Relaxed structures: Im-3m W(110) on P6/mmm SrPd5(0001)

10 cells of W(110) on 3 of SrPd5(0001), with [1-13] along [11-20]; the film is strained by +4.4% and +2.3% in the plane and −2.4% along its normal. The learned potential PET-MAD placed the film on the substrate, for up to three pairs of terminations. DFT then relaxed up to 6 Å on each side of the interface, with the rest of the substrate held and the rest of the film rigid, and the same atoms of each slab alone.

The interface (Pd45Sr9W60), relaxed in r2SCAN+rVV10:
114
Lattice="5.3874 0 0 -2.6937 13.9968 0 0 0 38.4" pbc="T T F"
Pd 2.694 1.562 7.303
Pd 0.001 3.116 7.304
Pd 0.001 6.227 7.303
Pd 2.694 7.781 7.304
Pd 2.695 10.893 7.303
Pd 0.001 12.447 7.304
Sr -0.001 0.004 7.606
Sr 2.693 4.669 7.606
Sr -0.001 9.335 7.606
Pd 2.694 0.002 9.512
Pd 1.347 2.333 9.513
Pd 4.042 2.334 9.513
Pd 0 4.668 9.512
Pd -1.347 6.999 9.513
Pd 1.348 6.999 9.513
Pd 2.694 9.334 9.512
Pd -1.346 11.665 9.513
Pd 1.347 11.665 9.513
Pd 2.694 1.556 11.687
Pd 0 3.112 11.688
Pd 0 6.222 11.687
Pd 2.694 7.778 11.688
Pd 2.694 10.887 11.687
Pd 0 12.444 11.688
Sr 5.386 0.001 11.762
Sr 2.692 4.667 11.762
Sr -0.001 9.332 11.762
Pd 2.683 0.011 13.866
Pd 1.379 2.363 13.908
Pd 4.069 2.354 13.928
Pd 0.033 4.667 13.941
Pd 1.361 6.991 13.868
Pd 4.041 6.984 13.927
Pd 2.665 9.344 13.871
Pd -1.401 11.69 13.898
Pd 1.298 11.665 13.871
Sr 5.368 0.025 15.624
Sr -0.121 9.37 15.607
Sr 2.811 4.622 15.858
Pd 2.722 1.471 16.14
Pd 0.169 6.29 16.145
Pd 2.577 7.861 16.122
Pd -0.066 12.466 16.138
Pd 2.499 10.927 16.15
Pd 0.216 3.14 16.262
Pd 1.179 1.329 18.286
Pd 4.017 2.482 18.311
Pd -0.379 5.013 18.348
Pd -0.015 7.901 18.326
Pd 2.959 9.41 18.309
Pd 0.556 10.921 18.293
Pd -1.947 12.335 18.282
Pd 0.871 13.761 18.298
Pd 2.429 6.5 18.363
W 5.337 0.064 20.315
W 0.467 2.952 20.308
W 3.349 4.288 20.31
W 1.577 8.495 20.332
W -0.83 9.867 20.327
W 2.136 11.264 20.342
W -0.318 12.653 20.343
W 2.839 1.469 20.362
W 1.008 5.681 20.377
W 3.97 7.079 20.364
W 1.4 0.787 22.48
W 4.369 2.191 22.456
W 1.931 3.584 22.489
W -0.502 4.981 22.481
W 2.485 6.389 22.504
W 0.072 7.788 22.494
W 3.045 9.187 22.492
W 0.622 10.581 22.488
W -1.807 11.976 22.488
W 1.151 13.378 22.475
W 5.314 0.093 24.66
W 2.89 1.487 24.662
W 0.461 2.889 24.657
W 3.424 4.281 24.661
W 1.001 5.686 24.671
W 3.973 7.086 24.67
W 1.549 8.489 24.667
W -0.873 9.891 24.669
W 2.087 11.29 24.667
W -0.339 12.691 24.662
W 1.41 0.789 26.84
W 4.373 2.189 26.84
W 1.948 3.589 26.84
W -0.476 4.988 26.84
W 2.487 6.388 26.84
W 0.063 7.788 26.84
W 3.026 9.187 26.84
W 0.602 10.587 26.84
W -1.823 11.987 26.84
W 1.14 13.386 26.84
W 5.319 0.089 29.023
W 2.895 1.488 29.023
W 0.471 2.888 29.023
W 3.434 4.288 29.023
W 1.009 5.688 29.023
W 3.972 7.087 29.023
W 1.548 8.487 29.023
W -0.876 9.886 29.023
W 2.087 11.286 29.023
W -0.337 12.686 29.023
W 1.418 0.786 31.107
W 4.381 2.186 31.107
W 1.957 3.586 31.107
W -0.467 4.985 31.107
W 2.496 6.385 31.107
W 0.072 7.785 31.107
W 3.034 9.184 31.107
W 0.61 10.584 31.107
W -1.814 11.984 31.107
W 1.149 13.383 31.107

The strained slab of Im-3m W(110) alone (W60), relaxed in r2SCAN+rVV10:
60
Lattice="5.3874 0 0 -2.6937 13.9968 0 0 0 24" pbc="T T F"
W 5.304 0.123 6.64
W 2.88 1.522 6.64
W 0.456 2.922 6.64
W 3.419 4.322 6.64
W 0.994 5.721 6.64
W 3.957 7.121 6.64
W 1.533 8.521 6.64
W -0.891 9.921 6.64
W 2.072 11.32 6.64
W -0.352 12.72 6.64
W 1.398 0.821 8.72
W 4.361 2.221 8.72
W 1.937 3.621 8.72
W -0.487 5.02 8.72
W 2.476 6.42 8.72
W 0.051 7.82 8.72
W 3.014 9.219 8.72
W 0.59 10.619 8.72
W -1.834 12.019 8.72
W 1.129 13.418 8.72
W 5.303 0.121 10.913
W 2.879 1.521 10.913
W 0.455 2.921 10.913
W 3.418 4.321 10.913
W 0.994 5.72 10.913
W 3.957 7.12 10.913
W 1.532 8.52 10.913
W -0.892 9.919 10.913
W 2.071 11.319 10.913
W -0.353 12.719 10.913
W 1.397 0.822 13.09
W 4.36 2.221 13.09
W 1.936 3.621 13.09
W -0.489 5.021 13.09
W 2.475 6.42 13.09
W 0.05 7.82 13.09
W 3.013 9.22 13.09
W 0.589 10.62 13.09
W -1.835 12.019 13.09
W 1.128 13.419 13.09
W 5.307 0.121 15.273
W 2.882 1.521 15.273
W 0.458 2.921 15.273
W 3.421 4.32 15.273
W 0.997 5.72 15.273
W 3.96 7.12 15.273
W 1.535 8.519 15.273
W -0.889 9.919 15.273
W 2.074 11.319 15.273
W -0.35 12.718 15.273
W 1.406 0.819 17.357
W 4.369 2.219 17.357
W 1.944 3.618 17.357
W -0.48 5.018 17.357
W 2.483 6.418 17.357
W 0.059 7.817 17.357
W 3.022 9.217 17.357
W 0.598 10.617 17.357
W -1.827 12.016 17.357
W 1.136 13.416 17.357

The interface (Pd45Sr9W60), relaxed in r2SCAN+rVV10:
114
Lattice="5.3874 0 0 -2.6937 13.9968 0 0 0 38.4" pbc="T T F"
Pd 2.693 0.004 7.232
Pd 1.345 2.335 7.233
Pd 4.044 2.333 7.231
Pd 0 4.669 7.232
Pd 1.35 6.998 7.231
Pd 4.039 7.001 7.233
Pd 2.693 9.335 7.232
Pd -1.344 11.664 7.231
Pd 1.345 11.666 7.233
Sr 0.004 0.004 9.333
Sr 2.697 4.67 9.333
Sr 0.004 9.335 9.333
Pd 2.697 1.56 9.427
Pd 0.006 3.114 9.428
Pd 0.003 6.225 9.427
Pd 2.7 7.78 9.428
Pd 2.697 10.891 9.427
Pd 0.006 12.446 9.428
Pd 2.693 0 11.59
Pd 1.347 2.331 11.592
Pd 4.044 2.329 11.59
Pd 0 4.666 11.59
Pd -1.346 6.997 11.592
Pd 1.35 6.994 11.59
Pd 2.693 9.331 11.59
Pd -1.343 11.66 11.59
Pd 1.347 11.662 11.592
Sr 0.032 -0.001 13.592
Sr 2.693 4.663 13.591
Sr -0.028 9.326 13.591
Pd 2.754 1.544 13.795
Pd 0.014 3.12 13.8
Pd -0.016 6.207 13.8
Pd 2.636 7.784 13.796
Pd 2.681 10.889 13.801
Pd 0.017 12.431 13.801
Pd 1.444 2.337 15.966
Pd 4.138 2.305 16.019
Pd -0.005 4.661 16.028
Pd 1.249 7.016 16.02
Pd 3.942 6.982 15.968
Pd 2.619 9.326 16.012
Pd -1.341 11.657 16.004
Pd 1.352 11.659 16.019
Pd 0.081 13.991 16.009
Sr 2.683 4.658 17.468
Sr -0.14 9.346 17.477
Sr -2.541 13.967 17.476
Pd 0.282 3.019 18.334
Pd -0.306 6.291 18.34
Pd 2.966 1.547 18.386
Pd 2.43 7.768 18.387
Pd 2.592 10.849 18.376
Pd 0.121 12.465 18.375
W 1.841 0.385 20.442
W 0.606 7.49 20.448
W 3.591 8.891 20.441
W 1.093 10.235 20.441
W -1.324 11.635 20.43
W 1.644 13.034 20.441
W 4.825 1.784 20.45
W 2.384 3.245 20.453
W 0.027 4.646 20.454
W 3.044 6.04 20.453
W 3.359 1.119 22.571
W 0.955 2.531 22.57
W 3.926 3.929 22.569
W 1.505 5.351 22.573
W -0.912 6.747 22.571
W 2.072 8.158 22.572
W -0.368 9.551 22.597
W 2.576 10.935 22.573
W 0.162 12.337 22.573
W -2.282 13.721 22.596
W 0.022 4.638 24.747
W 1.897 0.437 24.759
W 4.86 1.838 24.762
W 2.44 3.236 24.753
W 2.992 6.04 24.754
W 0.571 7.439 24.764
W 3.534 8.84 24.76
W 1.106 10.238 24.762
W -1.325 11.637 24.77
W 1.632 13.035 24.761
W 3.389 1.139 26.936
W 0.965 2.539 26.936
W 3.928 3.938 26.936
W 1.504 5.338 26.936
W -0.921 6.738 26.936
W 2.042 8.137 26.936
W -0.382 9.537 26.936
W 2.581 10.937 26.936
W 0.157 12.337 26.936
W -2.268 13.736 26.936
W 1.911 0.439 29.118
W 4.874 1.838 29.118
W 2.45 3.238 29.118
W 0.026 4.638 29.118
W 2.989 6.037 29.118
W 0.565 7.437 29.118
W 3.527 8.837 29.118
W 1.103 10.236 29.118
W -1.321 11.636 29.118
W 1.642 13.036 29.118
W 3.398 1.136 31.203
W 0.973 2.536 31.203
W 3.936 3.936 31.203
W 1.512 5.335 31.203
W -0.912 6.735 31.203
W 2.051 8.135 31.203
W -0.373 9.534 31.203
W 2.59 10.934 31.203
W 0.165 12.334 31.203
W -2.259 13.733 31.203
